Relaxed point defects in TiSi2O6 (C2/c)

Each is one defect in a periodic cell, named by the atoms that it adds and removes. Nearby atoms may have rearranged, and its site needn't be the most stable one. Unless it was free, the lattice is the bulk crystal's, which may come from another functional.

Mn in place of one Si atom (MnO48Si15Ti8, charge -3, atomic moments summing to 3.8 μB), loosely relaxed in r2SCAN:
72
Lattice="-9.6145 0 -0.0098 -1.8157 8.7293 4.9923 1.8157 8.7293 -4.9923" pbc="T T T"
O -4.503 8.813 -4.715
O -6.978 7.981 -4.257
O -6.888 10.522 -3.894
Si -5.431 7.965 -3.693
Si -1.535 7.955 -3.714
Ti 1.318 9.572 -3.711
O -4.809 6.484 -3.562
O -0.147 10.744 -3.599
O -0.018 8.017 -3.098
O -2.492 8.739 -2.671
O -0.548 4.337 -2.363
O -0.536 12.966 -2.307
O -5.418 8.63 -2.221
O -2.98 4.967 -1.801
O -2.973 13.781 -1.798
O -7.902 9.374 -1.744
Si -7.186 5.207 -1.395
O -7.675 6.763 -1.381
O -2.954 10.977 -1.392
Ti -4.341 3.46 -1.295
Ti -4.367 12.225 -1.344
Si -1.44 13.779 -1.254
Si -7.175 13.929 -1.32
Si -1.433 5.046 -1.226
Ti -9.165 7.802 -1.2
Si -6.347 9.513 -1.231
Si -2.437 9.466 -1.229
O -5.769 11.014 -1.179
O -5.778 2.273 -1.061
O -0.839 15.266 -1.087
O -0.898 6.551 -0.989
O -5.669 5.032 -0.735
O -0.903 9.32 -0.653
O -5.644 13.744 -0.72
O -8.242 4.34 -0.639
O -8.117 13.046 -0.336
O -3.379 8.673 -0.177
O -1.414 4.256 0.173
O -1.421 13.051 0.183
O -6.284 8.917 0.273
O -3.951 12.472 0.649
O -3.928 3.742 0.652
O -8.729 8.15 0.729
Mn -8.172 3.577 1.072
O -3.761 6.41 1.078
O -8.776 10.965 1.112
Si -8.133 12.442 1.146
O -3.854 15.18 1.095
Si -2.406 3.548 1.232
Ti -5.26 5.264 1.22
Si -2.43 12.321 1.216
Si -3.3 7.934 1.257
Si -7.186 8.047 1.295
Ti -0.479 9.668 1.289
Ti -5.262 13.968 1.259
O -6.576 6.558 1.385
O -1.951 10.797 1.416
O -6.38 3.818 1.833
O -1.773 8.094 1.85
O -6.606 12.449 1.76
O -8.961 13.474 2.052
O -9.147 4.761 2.187
O -4.296 8.655 2.313
O -7.185 8.695 2.773
O -9.67 9.381 3.215
O -4.794 10.916 3.537
O -9.481 6.755 3.73
Si -4.254 9.414 3.739
Ti -10.958 7.808 3.782
Si -8.139 9.503 3.81
O -2.722 9.278 4.304
O -5.194 8.661 4.82

Mn in place of one Si atom (MnO48Si15Ti8, charge -2, atomic moments summing to 4.7 μB), loosely relaxed in r2SCAN:
72
Lattice="-9.6145 0 -0.0098 -1.8157 8.7293 4.9923 1.8157 8.7293 -4.9923" pbc="T T T"
O -4.495 8.81 -4.742
O -6.969 7.97 -4.282
O -6.842 10.491 -3.939
Si -5.426 7.968 -3.712
Si -1.522 7.965 -3.722
Ti 1.334 9.581 -3.738
O -4.795 6.48 -3.578
O -0.122 10.762 -3.63
O -0.004 8.03 -3.122
O -2.478 8.754 -2.688
O -0.562 4.252 -2.316
O -0.566 12.945 -2.278
O -5.407 8.63 -2.243
O -2.993 4.944 -1.819
O -7.895 9.385 -1.768
O -2.992 13.79 -1.778
Si -7.194 5.229 -1.354
O -7.633 6.801 -1.435
O -2.941 10.983 -1.388
Ti -4.36 12.209 -1.342
Si -7.205 13.896 -1.29
Ti -4.361 3.441 -1.247
Si -1.439 5.046 -1.228
Ti -9.141 7.799 -1.235
Si -6.34 9.507 -1.249
Si -2.43 9.467 -1.239
O -5.759 11.008 -1.181
Si -1.457 13.787 -1.239
O -5.789 2.286 -1.076
O -0.883 6.558 -1.069
O -0.855 15.278 -1.104
O -5.674 5.014 -0.709
O -0.892 9.325 -0.651
O -5.668 13.731 -0.675
O -8.297 4.498 -0.529
O -8.143 13.062 -0.264
O -3.37 8.664 -0.199
O -1.439 4.335 0.207
O -1.431 13.093 0.216
O -6.279 8.905 0.252
O -3.922 3.739 0.636
O -8.732 8.151 0.703
O -3.951 12.476 0.657
Mn -8.163 3.552 1.077
O -3.774 6.421 1.092
O -8.745 10.926 1.131
O -3.858 15.174 1.121
Si -2.396 3.563 1.247
Ti -5.274 5.288 1.249
Si -3.303 7.946 1.245
Si -2.428 12.322 1.223
Si -8.124 12.426 1.198
Ti -5.248 13.989 1.24
Si -7.188 8.054 1.277
Ti -0.467 9.67 1.265
O -6.596 6.559 1.39
O -1.911 10.793 1.373
O -6.372 3.817 1.84
O -1.77 8.115 1.832
O -6.59 12.465 1.808
O -8.997 13.382 2.135
O -9.178 4.628 2.254
O -4.293 8.699 2.286
O -7.177 8.719 2.748
O -9.668 9.382 3.179
O -4.829 10.918 3.571
O -9.49 6.731 3.69
Si -4.255 9.41 3.733
Ti -10.961 7.793 3.765
Si -8.144 9.496 3.787
O -2.718 9.285 4.282
O -5.193 8.629 4.796

Mn in place of one Si atom (MnO48Si15Ti8, atomic moments summing to 2.9 μB), loosely relaxed in r2SCAN:
72
Lattice="-9.6145 0 -0.0098 -1.8157 8.7293 4.9923 1.8157 8.7293 -4.9923" pbc="T T T"
O -4.467 8.773 -4.792
O -6.952 8.031 -4.342
Si -5.415 7.97 -3.755
Ti 1.221 9.525 -3.8
Si -1.551 7.943 -3.742
O -4.844 6.463 -3.584
O -0.147 10.733 -3.642
O -0.02 8.007 -3.147
O -2.482 8.787 -2.729
O -0.528 4.333 -2.26
O -5.396 8.662 -2.298
O -0.523 12.899 -2.249
O -7.896 9.313 -1.887
O -3.02 4.921 -1.786
O -2.952 13.758 -1.782
O -5.868 11.156 -1.661
Si -6.356 9.603 -1.4
O -3.027 10.965 -1.393
O -7.828 6.555 -1.293
Si -2.441 9.451 -1.264
Ti -4.261 12.306 -1.279
Ti -4.361 3.398 -1.213
Si -7.242 5.04 -1.178
Si -1.484 5.073 -1.187
Ti 0.436 7.764 -1.202
Si -1.404 13.773 -1.222
Si -7.191 13.87 -1.229
O -0.823 15.272 -1.14
O -5.818 2.303 -1.029
O -0.985 6.606 -1.011
O -5.67 5.01 -0.661
O -0.907 9.351 -0.671
O -5.665 13.691 -0.633
O -8.123 4.146 -0.168
O -3.381 8.646 -0.231
O -8.167 13.106 -0.191
O -1.432 4.331 0.235
O -6.275 9.205 0.164
O -1.409 13.12 0.247
O -8.668 8.213 0.645
O -3.934 3.736 0.668
O -3.92 12.48 0.673
O -8.826 1.896 0.915
O -3.658 6.397 1.077
O -8.719 10.902 1.092
Ti -5.209 5.417 1.192
Si -3.267 7.955 1.216
Si -7.104 8.243 1.186
Ti -0.465 9.694 1.242
O -3.897 15.153 1.163
Si -2.406 3.557 1.257
O -6.42 6.773 1.259
Si -8.154 12.408 1.26
Si -2.388 12.366 1.286
Ti -5.286 13.99 1.306
Mn -8.051 3.382 1.441
O -1.887 10.833 1.42
O -1.746 8.14 1.808
O -6.614 12.469 1.847
O -6.431 4.043 1.884
O -4.303 8.671 2.235
O -9.095 4.521 2.274
O -9.088 13.183 2.314
O -7.122 8.83 2.685
O -9.649 9.361 3.15
O -9.485 6.675 3.604
O -4.854 10.877 3.574
Ti -10.938 7.791 3.712
Si -4.297 9.357 3.692
Si -8.128 9.504 3.757
O -2.758 9.235 4.262
O -5.212 8.559 4.757

Mn in place of one Si atom (MnO96Si31Ti16, charge +1, atomic moments summing to 1.9 μB), loosely relaxed in r2SCAN:
144
Lattice="11.4302 0 -4.9825 7.7988 -8.7293 5.0021 -7.7988 -8.7293 -5.0021" pbc="T T T"
O 4.502 -9.338 -9.311
Ti 3.082 -7.91 -8.724
O 1.828 -9.35 -8.166
O -0.644 -8.671 -7.709
O 6.086 -8.789 -7.269
O 8.411 -12.482 -6.808
O 3.602 -8.116 -6.832
O 8.403 -3.762 -6.828
O 3.664 -10.836 -6.375
O 8.463 -6.478 -6.363
Si 4.216 -12.359 -6.251
Ti 7.077 -14.029 -6.237
Ti 2.264 -9.676 -6.199
Si -0.6 -8.003 -6.246
Si 5.141 -7.997 -6.236
Si 9.014 -8.003 -6.237
Ti 7.087 -5.302 -6.184
O 0.87 -10.842 -6.092
O 5.667 -6.463 -6.124
O 5.751 -12.48 -5.659
O 0.939 -8.126 -5.662
O 5.757 -3.753 -5.656
O 3.266 -13.156 -5.22
O -1.551 -8.792 -5.213
O 8.064 -8.791 -5.203
O 3.261 -4.425 -5.2
O 10.002 -13.034 -4.766
O -4.439 -8.668 -4.78
O 5.175 -8.651 -4.772
O 9.977 -4.301 -4.769
O 7.509 -13.708 -4.313
O 2.695 -9.344 -4.311
O 12.311 -9.34 -4.31
O 7.501 -4.986 -4.302
O 12.447 -15.457 -3.931
O -2.046 -10.983 -3.881
O 7.575 -10.985 -3.876
O 2.762 -6.622 -3.885
O 12.377 -6.617 -3.869
O 7.56 -2.265 -3.876
Mn 12.89 -13.874 -3.77
Si 3.314 -13.827 -3.764
Si -1.511 -9.46 -3.752
Si 8.076 -0.74 -3.754
Si 9.042 -13.818 -3.734
Ti 6.175 -12.153 -3.74
Si -5.383 -9.464 -3.744
Si 4.239 -9.453 -3.728
Si 8.111 -9.461 -3.743
Ti 1.358 -7.786 -3.739
Ti 10.983 -7.791 -3.729
Si -0.574 -5.094 -3.744
Si 3.3 -5.104 -3.738
Si 9.05 -5.098 -3.719
Si 12.917 -5.094 -3.74
Ti 6.155 -3.429 -3.709
O 9.626 -15.337 -3.596
O -4.849 -10.985 -3.61
O 4.777 -10.976 -3.6
O -0.042 -6.618 -3.612
O 9.58 -6.62 -3.593
O 4.765 -2.252 -3.603
O 4.846 -13.704 -3.166
O 0.026 -9.332 -3.163
O 9.648 -9.336 -3.156
O 4.839 -4.974 -3.158
O 2.368 -13.01 -2.737
O 11.918 -13 -2.689
O -2.458 -8.662 -2.717
O 7.162 -8.663 -2.711
O 2.352 -4.307 -2.709
O 11.969 -4.295 -2.709
O -0.53 -13.155 -2.274
O 9.089 -13.162 -2.269
O 4.273 -8.782 -2.271
O 13.888 -8.791 -2.262
O -0.54 -4.427 -2.283
O 9.082 -4.42 -2.266
O 6.601 -12.486 -1.822
O 1.782 -8.108 -1.823
O 11.402 -8.117 -1.812
O 6.594 -3.75 -1.81
O 6.663 -15.209 -1.382
O 1.878 -10.801 -1.405
O 11.482 -10.823 -1.37
O 6.667 -6.463 -1.384
O 16.279 -6.472 -1.367
O 1.856 -2.112 -1.387
Ti 5.272 -14.037 -1.253
Si 2.441 -12.302 -1.307
Si 7.203 -7.986 -1.255
Si 3.324 -16.723 -1.236
Si -1.482 -12.357 -1.245
Si 8.137 -12.363 -1.235
Si 12.016 -12.328 -1.185
Ti 10.06 -9.651 -1.238
Ti 0.446 -9.646 -1.245
Si 3.321 -7.991 -1.236
Si 12.94 -7.996 -1.226
Si 16.798 -7.997 -1.245
Ti 5.259 -5.304 -1.23
Si -1.485 -3.635 -1.247
Si 2.396 -3.637 -1.249
Si 8.132 -3.639 -1.223
O 3.862 -15.198 -1.099
O -0.931 -10.839 -1.106
O 8.681 -10.841 -1.103
O 3.859 -6.469 -1.102
O 13.48 -6.474 -1.094
O -0.944 -2.111 -1.12
O 3.938 -12.469 -0.673
O -0.878 -8.118 -0.671
O 8.74 -8.115 -0.662
O 3.933 -3.754 -0.663
O 1.405 -13.104 -0.292
O 6.252 -8.774 -0.217
O 15.856 -8.792 -0.205
O 1.441 -4.425 -0.218
O 8.177 -13.033 0.225
O 3.365 -8.661 0.224
O 12.983 -8.669 0.233
O 8.175 -4.306 0.235
O 5.686 -13.691 0.668
O 10.491 -9.333 0.681
O 5.687 -4.973 0.683
O 5.778 -10.966 1.101
O 10.565 -6.615 1.121
Ti 4.391 -12.118 1.236
Si 6.302 -9.434 1.242
Si 2.418 -9.455 1.258
Si 12.028 -9.454 1.268
Ti 9.166 -7.784 1.26
Si 7.223 -5.098 1.269
Ti 4.354 -3.426 1.257
O 2.971 -10.979 1.386
O 7.764 -6.619 1.403
O 3.051 -13.714 1.811
O 7.834 -9.329 1.833
O 3.024 -4.974 1.832
O 5.338 -8.667 2.28
O 12.071 -8.784 2.727
O 9.584 -8.115 3.181
Ti 8.262 -9.674 3.74
O 6.903 -8.135 4.344

Mn in place of one Si atom (MnO96Si31Ti16, charge +2, atomic moments summing to 1 μB), loosely relaxed in r2SCAN:
144
Lattice="11.4302 0 -4.9825 7.7988 -8.7293 5.0021 -7.7988 -8.7293 -5.0021" pbc="T T T"
O 4.509 -9.316 -9.301
Ti 3.031 -7.985 -8.706
O 1.813 -9.374 -8.17
O -0.644 -8.676 -7.702
O 6.1 -8.777 -7.268
O 8.415 -12.483 -6.797
O 3.62 -8.11 -6.846
O 8.393 -3.776 -6.841
O 3.668 -10.838 -6.368
O 8.469 -6.479 -6.36
Ti 7.076 -14.03 -6.234
Si 4.221 -12.363 -6.246
Ti 2.266 -9.689 -6.169
Si -0.594 -8.011 -6.238
Si 5.153 -8 -6.226
Si 9.019 -8.009 -6.238
O 0.872 -10.84 -6.079
O 5.678 -6.465 -6.111
Ti 7.102 -5.313 -6.126
O 5.756 -12.484 -5.653
O 0.947 -8.133 -5.658
O 5.764 -3.757 -5.664
O 3.269 -13.157 -5.214
O -1.548 -8.801 -5.211
O 8.067 -8.791 -5.204
O 3.265 -4.422 -5.192
O 10.02 -13.037 -4.752
O -4.432 -8.667 -4.776
O 5.176 -8.66 -4.766
O 9.963 -4.295 -4.766
O 7.521 -13.715 -4.308
O 2.701 -9.35 -4.301
O 12.314 -9.347 -4.306
O 7.501 -5.002 -4.277
O 12.475 -15.396 -3.989
O -2.046 -10.986 -3.87
O 7.58 -10.983 -3.872
O 2.762 -6.626 -3.881
O 12.384 -6.622 -3.862
O 7.552 -2.277 -3.88
Mn 12.878 -13.854 -3.782
Si 3.324 -13.836 -3.763
Si 8.052 -0.751 -3.761
Si 9.051 -13.826 -3.727
Ti 6.186 -12.156 -3.738
Si -5.373 -9.465 -3.739
Si -1.509 -9.464 -3.749
Si 4.248 -9.462 -3.717
Si 8.11 -9.458 -3.742
Ti 1.354 -7.788 -3.726
Ti 10.994 -7.792 -3.718
Si -0.572 -5.097 -3.739
Si 3.297 -5.107 -3.726
Si 9.061 -5.1 -3.701
Si 12.922 -5.097 -3.732
Ti 6.148 -3.435 -3.683
O 9.647 -15.343 -3.588
O -4.851 -10.988 -3.605
O 4.782 -10.985 -3.59
O -0.041 -6.621 -3.606
O 9.591 -6.62 -3.585
O 4.756 -2.263 -3.611
O 4.854 -13.71 -3.163
O 0.028 -9.334 -3.157
O 9.647 -9.333 -3.151
O 4.838 -4.974 -3.152
O 2.373 -13.023 -2.728
O 11.943 -13.044 -2.669
O -2.457 -8.66 -2.72
O 7.163 -8.658 -2.711
O 2.35 -4.305 -2.702
O 11.969 -4.297 -2.704
O -0.523 -13.16 -2.261
O 9.105 -13.165 -2.262
O 4.278 -8.787 -2.263
O 13.892 -8.807 -2.256
O -0.541 -4.431 -2.277
O 9.084 -4.416 -2.253
O 6.61 -12.497 -1.821
O 1.788 -8.111 -1.815
O 11.407 -8.12 -1.808
O 6.593 -3.739 -1.801
O 6.677 -15.214 -1.378
O 1.877 -10.795 -1.393
O 11.484 -10.82 -1.396
O 6.674 -6.451 -1.384
O 16.286 -6.47 -1.359
O 1.853 -2.114 -1.373
Ti 5.285 -14.05 -1.255
Si 2.472 -12.273 -1.326
Si 7.209 -7.974 -1.26
Si 3.332 -16.73 -1.236
Si -1.48 -12.362 -1.236
Si 8.145 -12.37 -1.231
Si 12.02 -12.302 -1.152
Ti 0.431 -9.632 -1.241
Ti 10.048 -9.638 -1.238
Si 3.327 -7.999 -1.225
Si 12.947 -8.005 -1.223
Si 16.797 -7.995 -1.243
Ti 5.258 -5.304 -1.215
Si -1.489 -3.637 -1.247
Si 2.394 -3.641 -1.239
Si 8.133 -3.638 -1.212
O 3.868 -15.203 -1.099
O -0.929 -10.842 -1.097
O 8.687 -10.847 -1.101
O 3.866 -6.475 -1.093
O 13.489 -6.483 -1.09
O -0.95 -2.113 -1.12
O 3.948 -12.469 -0.672
O -0.874 -8.12 -0.667
O 8.746 -8.113 -0.667
O 3.932 -3.757 -0.654
O 1.415 -13.082 -0.275
O 6.258 -8.755 -0.217
O 15.853 -8.796 -0.207
O 1.44 -4.431 -0.211
O 8.181 -13.036 0.231
O 3.372 -8.676 0.231
O 12.99 -8.678 0.237
O 8.178 -4.305 0.244
O 5.686 -13.688 0.673
O 10.494 -9.34 0.679
O 5.688 -4.976 0.694
O 5.804 -10.952 1.093
O 10.574 -6.622 1.126
Ti 4.437 -12.092 1.224
Si 6.315 -9.412 1.24
Si 2.422 -9.469 1.264
Si 12.027 -9.456 1.269
Ti 9.173 -7.787 1.261
Si 7.227 -5.099 1.278
Ti 4.355 -3.428 1.265
O 2.973 -10.999 1.388
O 7.77 -6.621 1.405
O 3 -13.745 1.78
O 7.844 -9.327 1.837
O 3.028 -4.974 1.839
O 5.345 -8.664 2.282
O 12.075 -8.798 2.732
O 9.588 -8.12 3.184
Ti 8.264 -9.678 3.74
O 6.903 -8.144 4.351
